Relaxed structures: NaSr2SiI

In NaSr2SiI, every I atom was replaced by Cl or Br. Each began in the structure of NaSr2SiI, and the atoms and the lattice relaxed within its symmetry.

NaSr2SiI (P4mm), relaxed in r2SCAN (VASP):
{"group": "P4mm", "cell": {"a": 6.155, "c": 5.734}, "sites": [["I", "1a", 0, 0, 0.0543], ["Na", "1b", 0.5, 0.5, 0.227], ["Si", "1b", 0.5, 0.5, 0.7145], ["Sr", "2c", 0, 0.5, 0.7786]]}

NaSr2SiCl (P4mm), relaxed in PBEsol (GPAW):
{"group": "P4mm", "cell": {"a": 6.065, "c": 5.703}, "sites": [["Cl", "1a", 0, 0, 0.7979], ["Na", "1b", 0.5, 0.5, 0.3169], ["Si", "1b", 0.5, 0.5, 0.8185], ["Sr", "2c", 0, 0.5, 0.8099]]}

NaSr2SiBr (P4mm), relaxed in PBEsol (GPAW):
{"group": "P4mm", "cell": {"a": 6.091, "c": 5.699}, "sites": [["Br", "1a", 0, 0, 0.9488], ["Na", "1b", 0.5, 0.5, 0.2552], ["Si", "1b", 0.5, 0.5, 0.7436], ["Sr", "2c", 0, 0.5, 0.8027]]}

NaSr2SiBr (P4mm), held on the lattice of NaSr2SiI, relaxed in r2SCAN (VASP):
{"group": "P4mm", "cell": {"a": 6.154, "c": 5.735}, "sites": [["Br", "1a", 0, 0, 0.9545], ["Na", "1b", 0.5, 0.5, 0.2546], ["Si", "1b", 0.5, 0.5, 0.7402], ["Sr", "2c", 0, 0.5, 0.8019]]}

NaSr2SiBr (P4mm), held on the lattice of NaSr2SiI, relaxed in PBEsol (GPAW):
{"group": "P4mm", "cell": {"a": 6.079, "c": 5.683}, "sites": [["Br", "1a", 0, 0, 0.9528], ["Na", "1b", 0.5, 0.5, 0.2534], ["Si", "1b", 0.5, 0.5, 0.7416], ["Sr", "2c", 0, 0.5, 0.8027]]}
